Relaxed crystal structures

W2CoB2 (Immm), relaxed in PBE:
{"group": "Immm", "cell": {"a": 7.106, "b": 4.567, "c": 3.186}, "sites": [["W", "4f", 0.2008, 0.5, 0], ["Co", "2a", 0, 0, 0], ["B", "4h", 0, 0.2942, 0.5]]}

Ti2WB6 (P6/mmm), relaxed in PBE:
{"group": "P6/mmm", "cell": {"a": 5.282, "c": 3.199}, "sites": [["W", "1a", 0, 0, 0], ["Ti", "2c", "1/3", "2/3", 0], ["B", "6k", 0.335, 0, 0.5]]}

TiNb2B4 (Immm), relaxed in PBE:
{"group": "Immm", "cell": {"a": 3.286, "b": 14.009, "c": 3.116}, "sites": [["Ti", "2c", 0.5, 0.5, 0], ["Nb", "4g", 0, 0.1844, 0], ["B", "4g", 0, 0.3706, 0], ["B", "4h", 0, 0.4376, 0.5]]}

Nb5SiB2 (I4/mcm), relaxed in PBE:
{"group": "I4/mcm", "cell": {"a": 6.255, "c": 11.675}, "sites": [["Nb", "4c", 0, 0, 0], ["Nb", "16l", 0.1695, 0.6695, 0.1373], ["Si", "4a", 0, 0, 0.25], ["B", "8h", 0.3876, 0.8876, 0]]}

ZrNb2B4 (Immm), relaxed in PBE:
{"group": "Immm", "cell": {"a": 3.386, "b": 14.241, "c": 3.179}, "sites": [["Zr", "2c", 0.5, 0.5, 0], ["Nb", "4g", 0, 0.1862, 0], ["B", "4g", 0, 0.3661, 0], ["B", "4h", 0, 0.4343, 0.5]]}

Zr2TaB6 (P6/mmm), relaxed in PBE:
{"group": "P6/mmm", "cell": {"a": 5.448, "c": 3.46}, "sites": [["Ta", "1a", 0, 0, 0], ["Zr", "2c", "1/3", "2/3", 0], ["B", "6k", 0.3299, 0, 0.5]]}

Zr3TaB6 (Amm2), relaxed in PBE:
{"group": "Amm2", "cell": {"a": 3.177, "b": 3.486, "c": 20.071}, "sites": [["Zr", "2b", 0.5, 0, 0.569], ["Zr", "2a", 0, 0, 0.4316], ["Zr", "2a", 0, 0, 0.7053], ["Ta", "2b", 0.5, 0, 0.3], ["B", "2a", 0, 0, 0.0234], ["B", "2a", 0, 0, 0.1154], ["B", "2b", 0.5, 0, 0.1621], ["B", "2b", 0.5, 0, 0.9775], ["B", "2b", 0.5, 0, 0.885], ["B", "2a", 0, 0, 0.8368]]}

Nb4MoB5 (Cmcm), relaxed in PBE:
{"group": "Cmcm", "cell": {"a": 16.4, "b": 8.699, "c": 3.151}, "sites": [["Mo", "4c", 0, 0.1425, 0.25], ["Nb", "8g", 0.1985, 0.1455, 0.25], ["Nb", "8g", 0.4012, 0.1465, 0.25], ["B", "4c", 0, 0.4404, 0.25], ["B", "8g", 0.2, 0.4423, 0.25], ["B", "8g", 0.4021, 0.4413, 0.25]]}

ZrNb3B5 (Cmcm), relaxed in PBE:
{"group": "Cmcm", "cell": {"a": 3.372, "b": 37.254, "c": 3.172}, "sites": [["Zr", "4c", 0, 0.4626, 0.25], ["Nb", "4c", 0, 0.6087, 0.25], ["Nb", "4c", 0, 0.8424, 0.25], ["Nb", "4c", 0, 0.2255, 0.25], ["B", "4c", 0, 0.0124, 0.25], ["B", "4c", 0, 0.0624, 0.25], ["B", "4c", 0, 0.9115, 0.25], ["B", "4c", 0, 0.6779, 0.25], ["B", "4c", 0, 0.2947, 0.25]]}

Zr5Ta2B13 (P-6m2), relaxed in PBE:
{"group": "P-6m2", "cell": {"a": 3.16, "c": 23.993}, "sites": [["Ta", "2g", 0, 0, 0.0612], ["Zr", "2g", 0, 0, 0.2044], ["Zr", "2g", 0, 0, 0.3522], ["Zr", "1b", 0, 0, 0.5], ["B", "1c", "1/3", "2/3", 0], ["B", "2h", "1/3", "2/3", 0.1313], ["B", "2i", "2/3", "1/3", 0.1286], ["B", "2h", "1/3", "2/3", 0.2784], ["B", "2i", "2/3", "1/3", 0.2779], ["B", "2h", "1/3", "2/3", 0.4262], ["B", "2i", "2/3", "1/3", 0.4261]]}
